Relaxed structures from a DFT study of these cases:
- N on O's site near the interface of amorphous HfO2 on amorphous InGa3Zn2O8
- N on O's site with added H near the interface of amorphous HfO2 on amorphous InGa3Zn2O8

They can include metastable forms and reference structures, such as a clean host or a free molecule. Learned potentials proposed many of the starting structures, and made any amorphous part.

A periodic cell (Ga30HHf40In10NO159Zn20), relaxed in r2SCAN:
261
Lattice="11 0 0 0 11 0 0 0 25.96" pbc="T T T"
O 6.262 8.4 0.012
Ga 0.862 4.844 0.185
O 0.627 1.33 0.372
Ga 1.806 9.367 0.552
O 4.511 5.739 0.736
O 4.276 10.984 0.657
O 10.274 5.842 0.941
O 0.471 8.113 0.855
O 3.431 8.452 0.915
Zn 4.778 1.885 0.972
In 9.746 2.434 1.088
O 7.71 9.96 1.304
Zn 7.294 0.849 1.696
O 1.826 5.525 1.666
O 7.173 5.858 1.7
Zn 7.073 7.974 1.777
In 9.803 9.798 1.812
O 1.069 10.383 1.948
Ga 1.416 1.298 2.116
O 6.228 2.618 2.134
Zn 5.703 4.567 2.066
Ga 4.494 9.772 2.09
O 3.163 2.033 2.152
Ga 0.513 6.79 2.267
O 9.012 7.779 2.337
O 0.597 3.041 2.366
O 9.353 0.849 2.46
O 8.917 3.733 2.548
Ga 8.891 5.625 2.517
In 3.469 6.757 2.472
Zn 2.625 3.837 2.696
O 5.224 8.076 2.861
O 5.782 0.053 2.957
O 1.719 7.865 3.164
O 4.236 4.884 3.37
O 3.362 10.183 3.494
Zn 7.567 2.869 3.609
O 10.586 5.817 3.552
Zn 4.087 1.032 3.686
Ga 1.523 9.673 3.744
Ga 0.139 4.076 3.863
O 10.333 9.63 3.978
O 1.178 0.774 4.059
O 8.175 6.048 4.285
Ga 6.761 10.646 4.44
In 10.091 0.79 4.495
In 9.071 7.944 4.488
O 1.869 4.271 4.556
Ga 5.459 7.879 4.711
O 7.11 8.882 4.681
O 8.029 0.971 4.913
O 3.462 6.861 4.876
O 10.225 2.969 5.014
O 6.643 3.545 5.105
O 3.692 2.102 5.171
Ga 3.455 5.006 5.159
Ga 7.221 5.189 5.549
O 1.656 9.342 5.62
O 5.896 6.432 5.715
O 5.875 0.244 5.937
In 1.919 1.322 5.964
Ga 2.748 7.989 6.112
Zn 5.094 2.902 6.153
O 4.564 8.68 6.329
O 10.8 0.337 6.543
O 9.736 7.909 6.456
Ga 7.459 1.102 6.742
Zn 0.015 9.335 6.667
Ga 10.418 3.411 6.783
O 4.083 4.518 6.841
Ga 4.746 10.373 7.072
O 1.042 2.697 7.298
O 7.924 5.187 7.279
O 10.512 5.161 7.272
N 3.094 0.236 7.449
Zn 5.64 7.214 7.416
O 6.303 2.297 7.574
O 9.076 2.317 7.559
Ga 9.107 6.62 7.616
O 2.026 7.413 7.701
O 8.311 10.752 7.768
H 3.405 1.08 7.955
Ga 9.921 0.627 8.195
O 7.398 7.635 8.222
Zn 0.914 5.869 8.263
O 5.793 10.372 8.58
In 7.677 3.599 8.671
O 0.382 9.815 8.652
Ga 4.181 4.633 8.773
Ga 7.444 9.407 8.841
O 4.531 6.64 8.885
Ga 2.179 10.354 8.88
Zn 1.675 2.678 9.036
O 3.716 2.827 9.116
Zn 5.535 1.454 9.18
O 10.191 6.898 9.206
Ga 2.834 7.38 9.441
O 5.983 4.595 9.584
O 2.35 5.449 9.588
O 3.431 9.168 9.57
O 1.917 0.776 9.994
O 9.911 1.001 10.032
Ga 10.709 8.687 10.006
O 7.191 2.032 10.087
O 8.932 9.329 10.123
In 6.31 6.623 10.183
O 8.851 4.158 10.438
O 6.41 8.816 10.479
O 1.323 7.827 10.597
Ga 9.546 5.868 10.672
Ga 4.841 9.852 10.671
O 4.827 0.676 10.758
O 1.094 3.156 10.773
Ga 8.318 0.91 11.014
Zn 0.473 0.437 11.163
In 3.311 1.987 11.178
O 8.135 6.851 11.178
Ga 1.831 4.813 11.415
Zn 7.217 3.461 11.547
O 3.532 4.02 11.66
O 10.961 5.335 11.695
Ga 7.938 8.794 11.681
O 5.071 6.676 11.866
O 0.069 9.598 11.855
In 10.258 3.141 12.026
O 7.686 10.67 12.211
O 4.5 9.357 12.391
O 8.347 2.092 12.498
Ga 4.721 5.052 12.516
Ga 1.131 8.042 12.489
O 10.975 1.289 12.838
O 2.102 6.324 12.813
O 2.824 0.954 12.921
O 6.223 4.112 12.969
Zn 5.683 8.048 13.191
O 1.284 3.733 13.333
O 10.585 7.42 13.415
O 7.586 8.236 13.378
Zn 10.363 10.389 13.474
Zn 3.45 10.228 13.631
O 9.7 4.195 13.811
Hf 0.236 5.528 13.872
Hf 7.41 0.799 14.085
Hf 1.571 1.954 14.093
O 2.104 8.62 14.053
O 4.283 5.237 14.361
Zn 8.916 7.462 14.536
O 5.729 2.02 14.704
Hf 3.172 6.925 14.703
O 8.911 10.667 14.737
Hf 5.721 4.012 15.041
O 4.914 7.937 14.97
O 0.516 10.772 15.053
O 8.47 2.131 15.331
O 6.115 10.609 15.263
O 1.651 5.676 15.361
O 3.043 2.455 15.492
O 3.289 10.582 15.526
O 7.314 5.057 15.586
O 10.06 5.953 15.615
O 0.419 2.174 15.761
Hf 9.119 4.087 15.806
Hf 9.941 0.844 16.101
Hf 4.599 0.984 16.11
O 7.944 7.879 16.158
Hf 1.562 9.456 16.152
Hf 6.159 8.86 16.423
O 2.698 7.67 16.599
O 10.987 8.108 16.706
O 5.395 3.942 17.026
O 10.951 4.114 17.046
Hf 1.828 2.989 17.149
Hf 0.677 6.205 17.078
O 10.108 10.382 17.499
O 5.947 1.205 17.606
O 5.47 7.184 17.551
O 8.431 4.271 17.72
Hf 9.129 8.491 17.741
Hf 6.841 5.627 17.799
O 9.518 1.834 17.876
O 3.491 1.867 17.885
O 4.931 9.714 17.915
O 7.484 9.695 17.898
O 2.139 10.095 17.894
O 2.177 4.826 18.01
Hf 3.678 8.079 18.432
O 1.042 1.785 18.565
O 8.23 6.844 18.683
Hf 5.272 2.838 18.796
Hf 10.052 3.647 18.895
O 10.745 5.763 18.903
O 1.649 7.514 18.985
Hf 10.065 0.419 19.249
Hf 6.402 10.936 19.211
Hf 2.669 0.497 19.315
O 6.071 4.766 19.416
O 10.129 8.435 19.544
O 3.831 6.453 19.67
O 6.914 2.095 19.788
Hf 1.777 5.622 19.919
O 4.625 0.93 19.985
O 3.252 9.42 20.09
O 8.355 10.806 20.115
O 0.766 10.789 20.181
O 0.725 3.901 20.321
O 8.855 4.527 20.27
O 4.18 3.439 20.426
Hf 9.456 6.503 20.446
O 9.85 2.084 20.454
Hf 0.961 8.771 20.511
O 6.13 9.742 20.92
O 2.361 1.599 21.131
Hf 4.739 5.321 21.173
Hf 7.608 3.253 21.276
O 0.402 6.788 21.268
O 8.046 7.686 21.317
Hf 0.554 2.283 21.519
O 2.655 5.587 21.744
Hf 8.09 9.63 21.802
Hf 4.365 9.043 21.862
O 10.258 9.462 21.931
Hf 4.208 2.007 21.994
O 6.637 4.901 21.977
O 5.285 7.177 22.011
O 2.277 8.436 22.145
O 6.224 2.137 22.497
O 9.131 5.726 22.489
O 4.23 10.961 22.518
O 8.705 2.798 22.922
O 4.24 3.969 22.897
Hf 7.226 6.679 22.948
O 0.482 3.469 23.116
Hf 1.627 6.76 23.073
O 0.423 0.931 23.224
O 7.16 8.719 23.473
O 8.657 10.762 23.48
Hf 10.654 10.149 23.734
Hf 9.668 4.359 23.846
O 3.17 1.713 24.015
O 0.336 8.205 23.973
O 4.262 8.918 24.014
Hf 7.105 2.205 24.396
O 3.093 6.354 24.407
O 0.302 5.787 24.505
O 5.782 5.965 24.463
Hf 3.923 10.858 24.554
O 6.071 0.316 24.694
Hf 1.27 2.171 24.658
O 8.441 6.654 24.748
Hf 4.137 4.478 24.78
O 8.021 3.958 25.017
O 1.919 10.3 24.951
Hf 7.489 9.946 25.137
O 5.426 3.007 25.397
Hf 10.183 7.355 25.389
Hf 4.618 7.453 25.361
O 10.669 3.494 25.516
O 2.324 3.82 25.469
O 9.594 9.422 25.487
Zn 7.204 5.499 25.799
O 8.213 1.308 25.882

A periodic cell (Ga30HHf40In10NO159Zn20), relaxed in r2SCAN:
261
Lattice="11 0 0 0 11 0 0 0 25.96" pbc="T T T"
O 6.265 8.414 0.01
Ga 0.867 4.853 0.184
O 0.633 1.343 0.375
Ga 1.81 9.383 0.558
O 4.514 5.747 0.732
O 4.287 10.996 0.656
O 10.286 5.858 0.934
O 0.457 8.146 0.864
O 3.437 8.466 0.909
Zn 4.792 1.895 0.977
In 9.754 2.448 1.089
O 7.721 9.972 1.298
Zn 7.309 0.86 1.701
O 1.832 5.538 1.66
O 7.171 5.869 1.7
Zn 7.074 7.99 1.777
In 9.81 9.806 1.809
O 1.085 10.405 1.953
Ga 1.423 1.315 2.124
O 3.168 2.05 2.135
O 6.243 2.628 2.147
Zn 5.713 4.571 2.066
Ga 4.502 9.785 2.09
Ga 0.524 6.805 2.264
O 9.002 7.782 2.337
O 0.6 3.058 2.363
O 9.366 0.863 2.456
O 8.926 3.76 2.54
Ga 8.888 5.653 2.52
In 3.479 6.764 2.472
Zn 2.626 3.844 2.701
O 5.794 0.062 2.95
O 5.231 8.087 2.854
O 1.74 7.881 3.143
O 4.244 4.892 3.366
O 10.585 5.845 3.548
O 3.375 10.204 3.495
Zn 7.598 2.882 3.62
Zn 4.094 1.054 3.676
Ga 1.534 9.689 3.738
Ga 0.127 4.096 3.853
O 10.335 9.641 3.956
O 1.201 0.802 4.077
O 8.176 6.061 4.296
Ga 6.769 10.661 4.438
In 10.118 0.798 4.496
O 1.851 4.309 4.543
In 9.082 7.959 4.492
Ga 5.469 7.892 4.703
O 7.12 8.897 4.678
O 8.049 0.983 4.896
O 3.47 6.863 4.875
O 10.19 2.994 4.993
O 3.694 2.202 5.1
O 6.69 3.541 5.143
Ga 3.45 5.006 5.144
Ga 7.22 5.21 5.566
O 1.628 9.319 5.59
O 5.903 6.457 5.736
O 5.884 0.299 5.916
In 1.988 1.329 6.001
Zn 5.118 2.882 6.123
Ga 2.767 8.019 6.096
O 4.574 8.726 6.282
O 10.776 0.337 6.54
O 9.731 7.932 6.468
Ga 7.484 1.15 6.715
Zn 0.036 9.345 6.69
Ga 10.377 3.429 6.759
O 4.077 4.511 6.828
Ga 4.685 10.461 7.024
O 0.997 2.718 7.289
O 7.932 5.185 7.292
O 10.513 5.178 7.253
Zn 5.649 7.337 7.399
N 3.136 0.351 7.46
O 6.271 2.281 7.607
O 9.042 2.33 7.552
Ga 9.117 6.621 7.612
O 2.025 7.439 7.684
O 8.287 10.786 7.789
Ga 9.919 0.618 8.191
Zn 0.926 5.89 8.223
O 7.411 7.626 8.235
H 3.62 2.268 8.352
O 5.79 10.275 8.517
In 7.623 3.61 8.682
Ga 4.144 4.775 8.709
O 0.401 9.862 8.666
Ga 7.461 9.398 8.831
Ga 2.234 10.479 8.815
O 4.524 6.744 8.86
Zn 5.735 1.194 9.146
Zn 1.382 2.618 9.078
O 3.531 2.932 9.072
O 10.195 6.903 9.203
Ga 2.811 7.454 9.425
O 5.898 4.624 9.533
O 2.376 5.489 9.561
O 3.377 9.23 9.629
O 1.877 0.831 10.019
O 9.938 1.024 10.028
Ga 10.723 8.7 9.985
O 7.214 2.021 10.111
O 8.941 9.343 10.121
In 6.302 6.639 10.163
O 8.814 4.175 10.437
O 6.411 8.835 10.486
O 1.303 7.81 10.6
O 4.798 0.674 10.691
Ga 9.538 5.876 10.666
Ga 4.818 9.834 10.694
O 1.051 3.201 10.804
Ga 8.363 0.911 11.03
Zn 0.465 0.393 11.185
In 3.297 1.972 11.169
O 8.124 6.861 11.166
Ga 1.827 4.858 11.385
Zn 7.253 3.455 11.585
O 3.521 4.01 11.598
O 10.949 5.356 11.702
Ga 7.941 8.799 11.678
O 5.073 6.665 11.858
O 0.056 9.583 11.869
In 10.272 3.141 12.068
O 7.707 10.677 12.221
O 4.546 9.375 12.427
O 8.378 2.091 12.514
Ga 4.707 5.032 12.489
Ga 1.127 8.036 12.489
O 2.104 6.312 12.797
O 2.853 0.955 12.926
O 10.993 1.275 12.856
O 6.195 4.083 12.961
Zn 5.702 8.021 13.196
O 1.277 3.721 13.358
O 10.599 7.425 13.443
O 7.602 8.236 13.378
Zn 10.362 10.37 13.495
Zn 3.457 10.22 13.648
O 9.688 4.209 13.817
Hf 0.237 5.526 13.878
O 2.12 8.612 14.04
Hf 7.419 0.788 14.102
Hf 1.592 1.944 14.106
O 4.267 5.226 14.333
Zn 8.924 7.466 14.547
O 5.745 2.014 14.72
Hf 3.18 6.925 14.701
O 8.913 10.653 14.76
Hf 5.694 4.005 15.046
O 4.928 7.919 14.973
O 0.517 10.751 15.059
O 8.49 2.124 15.334
O 6.119 10.602 15.268
O 1.655 5.685 15.359
O 3.07 2.466 15.495
O 3.284 10.586 15.534
O 7.297 5.044 15.581
O 10.058 5.948 15.623
O 0.453 2.147 15.78
Hf 9.106 4.089 15.812
Hf 9.954 0.838 16.111
Hf 4.607 0.977 16.122
O 7.945 7.869 16.166
Hf 1.566 9.447 16.166
Hf 6.163 8.855 16.43
O 2.712 7.675 16.598
O 10.99 8.102 16.713
O 5.383 3.948 17.032
O 10.952 4.105 17.042
Hf 0.674 6.196 17.08
Hf 1.841 2.985 17.157
O 10.112 10.378 17.509
O 5.96 1.211 17.609
O 5.473 7.188 17.562
O 8.429 4.272 17.723
Hf 9.131 8.489 17.749
Hf 6.84 5.628 17.804
O 9.527 1.833 17.88
O 3.499 1.859 17.888
O 4.929 9.724 17.906
O 7.485 9.691 17.902
O 2.136 10.094 17.903
O 2.177 4.828 18.009
Hf 3.682 8.082 18.438
O 1.051 1.789 18.578
O 8.23 6.843 18.689
Hf 5.277 2.84 18.804
Hf 10.059 3.648 18.899
O 10.746 5.763 18.903
O 1.655 7.516 18.987
Hf 6.41 10.941 19.215
Hf 10.072 0.421 19.257
Hf 2.678 0.497 19.326
O 6.076 4.767 19.42
O 10.132 8.434 19.548
O 3.834 6.452 19.671
O 6.922 2.098 19.791
Hf 1.782 5.625 19.923
O 4.634 0.935 19.987
O 3.262 9.425 20.09
O 8.36 10.809 20.115
O 0.773 10.79 20.189
O 0.73 3.904 20.32
O 8.862 4.528 20.272
O 4.183 3.443 20.43
O 9.858 2.086 20.457
Hf 9.459 6.504 20.452
Hf 0.964 8.772 20.515
O 6.135 9.746 20.918
O 2.37 1.601 21.134
Hf 4.742 5.325 21.179
Hf 7.612 3.259 21.28
O 0.407 6.789 21.269
O 8.05 7.689 21.318
Hf 0.563 2.286 21.521
O 2.659 5.59 21.746
Hf 8.095 9.634 21.804
Hf 4.372 9.049 21.867
O 10.264 9.462 21.932
Hf 4.214 2.014 22.003
O 6.642 4.908 21.978
O 5.288 7.182 22.011
O 2.283 8.44 22.142
O 6.229 2.145 22.498
O 9.135 5.734 22.491
O 4.238 10.968 22.52
O 8.712 2.803 22.923
O 4.248 3.978 22.901
Hf 7.229 6.687 22.951
O 0.49 3.474 23.114
Hf 1.633 6.766 23.076
O 0.429 0.938 23.225
O 7.156 8.729 23.469
O 8.662 10.769 23.475
Hf 10.66 10.155 23.735
Hf 9.677 4.363 23.844
O 3.179 1.722 24.015
O 0.351 8.216 23.977
O 4.264 8.926 24.014
Hf 7.112 2.217 24.399
O 3.099 6.362 24.406
O 0.305 5.796 24.5
O 5.789 5.976 24.463
Hf 3.929 10.866 24.558
O 6.078 0.328 24.692
Hf 1.278 2.176 24.662
O 8.443 6.676 24.749
Hf 4.143 4.488 24.787
O 8.027 3.974 25.01
O 1.924 10.315 24.954
Hf 7.494 9.956 25.134
O 5.435 3.018 25.402
Hf 10.189 7.365 25.388
Hf 4.623 7.463 25.364
O 10.675 3.504 25.513
O 2.328 3.83 25.465
O 9.596 9.432 25.477
Zn 7.213 5.512 25.8
O 8.22 1.324 25.881

A periodic cell (Ga30HHf40In10NO159Zn20, charge +1, net moment 1 μB), relaxed in r2SCAN:
261
Lattice="11 0 0 0 11 0 0 0 25.96" pbc="T T T"
O 6.274 8.396 0.029
Ga 0.861 4.84 0.197
O 0.614 1.324 0.385
Ga 1.805 9.361 0.563
O 4.516 5.736 0.747
O 4.288 10.982 0.668
O 0.453 8.122 0.881
O 3.434 8.448 0.92
Zn 4.768 1.888 0.973
O 10.273 5.844 0.96
In 9.74 2.426 1.098
O 7.693 9.957 1.319
Zn 7.274 0.844 1.711
O 1.829 5.521 1.676
O 7.176 5.855 1.706
Zn 7.075 7.959 1.777
In 9.814 9.788 1.817
O 1.081 10.382 1.961
Ga 1.414 1.298 2.124
O 6.223 2.612 2.149
Zn 5.701 4.565 2.072
Ga 4.497 9.769 2.097
O 3.162 2.033 2.161
Ga 0.523 6.784 2.282
O 8.983 7.786 2.344
O 0.594 3.039 2.381
O 9.339 0.832 2.464
Ga 8.894 5.614 2.525
In 3.478 6.755 2.474
O 8.907 3.723 2.557
Zn 2.627 3.837 2.708
O 5.232 8.076 2.867
O 5.794 0.055 2.974
O 1.731 7.862 3.173
O 4.241 4.883 3.384
O 3.375 10.182 3.508
Zn 7.564 2.86 3.629
O 10.585 5.818 3.564
Zn 4.091 1.035 3.69
Ga 1.534 9.671 3.751
Ga 0.145 4.076 3.879
O 10.331 9.619 3.982
O 1.175 0.768 4.068
O 8.174 6.041 4.291
In 10.087 0.78 4.5
In 9.061 7.941 4.5
Ga 6.759 10.641 4.467
O 1.875 4.276 4.569
Ga 5.454 7.872 4.721
O 7.104 8.877 4.705
O 8.026 0.974 4.924
O 3.474 6.87 4.886
O 10.229 2.961 5.023
O 6.652 3.531 5.136
O 3.694 2.093 5.183
Ga 3.461 5.014 5.171
Ga 7.223 5.185 5.56
O 1.66 9.345 5.628
O 5.893 6.421 5.723
O 5.883 0.241 5.97
In 1.917 1.313 5.969
Ga 2.753 7.994 6.123
Zn 5.087 2.904 6.164
O 4.569 8.68 6.353
O 9.736 7.904 6.465
O 10.789 0.329 6.55
Zn 0.015 9.329 6.667
Ga 7.461 1.122 6.753
Ga 10.418 3.401 6.791
O 4.076 4.515 6.858
Ga 4.747 10.374 7.097
O 1.041 2.684 7.311
O 10.513 5.149 7.281
O 7.923 5.188 7.292
Zn 5.64 7.206 7.421
N 3.092 0.234 7.46
O 6.291 2.302 7.599
O 9.064 2.313 7.564
Ga 9.113 6.613 7.624
O 2.028 7.408 7.708
O 8.293 10.755 7.779
H 3.397 1.08 7.965
Ga 9.913 0.617 8.2
O 7.395 7.634 8.23
Zn 0.925 5.857 8.255
O 5.769 10.383 8.636
In 7.681 3.604 8.683
O 0.383 9.807 8.657
Ga 4.18 4.635 8.787
Ga 7.449 9.405 8.844
O 4.537 6.643 8.9
Ga 2.174 10.349 8.885
Zn 1.678 2.657 9.045
O 3.74 2.809 9.136
Zn 5.498 1.516 9.21
O 10.192 6.886 9.217
Ga 2.837 7.376 9.445
O 5.984 4.597 9.601
O 2.361 5.435 9.585
O 3.426 9.167 9.585
O 1.919 0.765 10.007
O 9.903 1.002 10.033
Ga 10.717 8.669 10.004
O 7.174 2.033 10.103
O 8.943 9.321 10.114
In 6.318 6.623 10.188
O 8.852 4.149 10.45
O 6.425 8.807 10.486
O 1.328 7.81 10.603
Ga 4.871 9.87 10.613
Ga 9.554 5.857 10.685
O 4.831 0.699 10.789
O 1.133 3.142 10.789
Ga 8.315 0.911 11.022
Zn 0.461 0.412 11.157
In 3.281 1.994 11.216
O 8.142 6.847 11.195
Ga 1.843 4.816 11.418
Zn 7.223 3.47 11.567
O 3.548 4.034 11.665
O 10.969 5.313 11.699
Ga 7.963 8.795 11.672
O 5.064 6.706 11.876
O 0.058 9.579 11.858
In 10.27 3.133 12.042
O 7.71 10.655 12.218
O 4.564 9.427 12.382
O 8.338 2.089 12.505
Ga 4.722 5.072 12.535
Ga 1.125 8.029 12.494
O 10.968 1.274 12.827
O 2.104 6.311 12.821
O 2.819 0.932 12.941
O 6.232 4.144 12.976
Zn 5.688 8.067 13.173
O 1.277 3.703 13.351
O 10.585 7.399 13.418
O 7.59 8.219 13.371
Zn 10.361 10.39 13.479
Zn 3.451 10.214 13.639
O 9.696 4.189 13.819
Hf 0.244 5.507 13.884
O 2.119 8.621 14.034
Hf 7.405 0.8 14.1
Hf 1.55 1.917 14.12
O 4.29 5.245 14.377
Zn 8.938 7.454 14.56
O 5.72 2.025 14.706
Hf 3.173 6.927 14.716
O 8.912 10.661 14.743
O 4.92 7.954 14.945
O 0.533 10.798 15.049
Hf 5.734 4.017 15.051
O 8.454 2.125 15.34
O 6.114 10.61 15.266
O 1.655 5.676 15.373
O 3.019 2.433 15.505
O 3.297 10.568 15.534
O 7.325 5.058 15.597
O 10.064 5.944 15.622
O 0.383 2.195 15.77
Hf 9.127 4.077 15.822
Hf 9.931 0.843 16.114
Hf 4.59 0.99 16.117
O 7.948 7.893 16.154
Hf 1.558 9.464 16.168
Hf 6.158 8.863 16.434
O 2.702 7.686 16.599
O 10.986 8.108 16.704
O 5.395 3.939 17.031
O 10.95 4.122 17.066
Hf 0.676 6.206 17.092
Hf 1.819 2.992 17.162
O 5.467 7.178 17.536
O 10.122 10.381 17.505
O 5.937 1.202 17.612
O 8.43 4.268 17.729
Hf 9.129 8.495 17.749
Hf 6.842 5.623 17.808
O 9.508 1.833 17.885
O 3.485 1.873 17.897
O 4.934 9.706 17.931
O 7.485 9.701 17.899
O 2.133 10.107 17.901
O 2.178 4.828 18.02
Hf 3.679 8.075 18.441
O 1.031 1.789 18.575
O 8.229 6.848 18.684
Hf 5.267 2.839 18.805
Hf 10.048 3.647 18.91
O 10.743 5.765 18.916
O 1.649 7.512 18.986
Hf 6.399 10.937 19.221
Hf 10.064 0.42 19.258
Hf 2.664 0.503 19.329
O 6.068 4.766 19.424
O 10.13 8.438 19.55
O 3.834 6.457 19.68
O 6.909 2.091 19.797
Hf 1.775 5.62 19.931
O 4.62 0.93 19.997
O 3.245 9.418 20.096
O 8.353 10.802 20.121
O 0.763 10.789 20.191
O 0.72 3.903 20.335
O 8.849 4.529 20.277
O 4.176 3.441 20.435
O 9.844 2.084 20.466
Hf 9.456 6.504 20.454
Hf 0.963 8.771 20.518
O 6.129 9.743 20.932
O 2.354 1.604 21.141
Hf 4.739 5.321 21.182
Hf 7.608 3.25 21.284
O 0.403 6.791 21.278
O 8.043 7.686 21.323
Hf 0.547 2.286 21.534
O 2.656 5.591 21.755
Hf 8.09 9.629 21.807
Hf 4.362 9.042 21.868
O 10.256 9.461 21.943
Hf 4.201 2.006 22.001
O 6.636 4.898 21.987
O 5.286 7.177 22.023
O 2.275 8.438 22.159
O 6.219 2.138 22.507
O 9.133 5.724 22.493
O 4.219 10.959 22.527
O 8.698 2.8 22.937
O 4.236 3.968 22.906
Hf 7.227 6.675 22.951
O 0.474 3.469 23.133
Hf 1.624 6.762 23.083
O 0.42 0.929 23.237
O 7.168 8.714 23.488
O 8.653 10.766 23.49
Hf 10.652 10.148 23.745
Hf 9.661 4.363 23.863
O 3.165 1.714 24.028
O 0.334 8.205 23.991
O 4.271 8.917 24.025
Hf 7.097 2.199 24.399
O 3.093 6.355 24.421
O 0.303 5.788 24.522
O 5.784 5.962 24.473
Hf 3.918 10.858 24.561
O 6.065 0.314 24.692
Hf 1.265 2.17 24.67
Hf 4.131 4.474 24.787
O 8.448 6.625 24.754
O 8.025 3.935 25.047
O 1.919 10.297 24.964
Hf 7.487 9.951 25.132
O 5.424 3.005 25.406
Hf 4.618 7.448 25.362
Hf 10.179 7.351 25.402
O 10.665 3.493 25.532
O 2.322 3.816 25.482
O 9.582 9.419 25.502
Zn 7.199 5.482 25.805
O 8.191 1.282 25.907
